Computed properties of SrSc4Ni5 (P4/mmm)

The starting structure is a guess, made by putting other elements into a known structure and scaling its cell.

Method
Structure relaxed by r2SCAN in our DFT code. Also run on that structure: the hybrid HSE06 (our DFT code). Relaxed separately: PBEsol (our DFT code) and the machine-learned potential MACE-MPA-0.

Computing times, on virtual CPUs of a shared Intel Xeon server
Method | k-points | One run
r2SCAN (our DFT code) | 10×10×2 | 80 s on 1 CPU
r2SCAN (VASP) | 10×10×2 | not given
PBEsol (our DFT code) | 10×10×2 | 53 s on 1 CPU
r2SCAN+rVV10 (our DFT code) | 10×10×2 | 62 s on 1 CPU
HSE06 (our DFT code) | 10×10×2 | 67 s on 6 CPUs
HSE12 (our DFT code) | 10×10×2 | 70 s on 6 CPUs
MACE-MPA-0 | n/a | under 1 s on 1 CPU
One run is the wall time to compute the 10-atom cell from scratch, at fixed geometry with those k-points, plus any analysis of its bands, orbitals and charges, which differs between methods.

The properties listed below are for a state with no moment on Ni. HSE06 tends to make a metal's bands too wide and its moments too large, so a GGA is often nearer to measurement. The density of states is a broadened average over interpolated bands, and can be 20% or more from the value at the Fermi level itself.

Properties
Property | r2SCAN | HSE06 | PBEsol | MACE-MPA-0
Formation energy (eV/atom) | −0.332 | n/a | −0.358 | −0.371
Volume per atom (Å³) | 16.90 | n/a | 16.45 | 17.39
Bulk modulus (GPa) | n/a | n/a | 94 | 77
Density of states at E_F (states/eV per atom) | 0.61 | 0.48 | 0.63 | n/a
Highest phonon at Γ (cm⁻¹) | n/a | n/a | 303 | 233

It has no band gap in r2SCAN, and the states at the Fermi level are mainly Sc d and Ni d. It has none in HSE06 or HSE12 either.

Stability
At 0 K, PBEsol finds no imaginary vibration at the zone centre.

Structure
The crystal is tetragonal (P4/mmm). Its primitive cell in extended XYZ format, in Å:
10
Lattice="3.2229 0 0 0 3.2229 0 0 0 16.2729" pbc="T T T"
Sc 0 0 3.523
Sc 0 0 12.75
Sc 0 0 6.609
Sc 0 0 9.664
Ni 1.611 1.611 8.136
Ni 1.611 1.611 2.253
Ni 1.611 1.611 14.02
Ni 1.611 1.611 5.134
Ni 1.611 1.611 11.139
Sr 0 0 0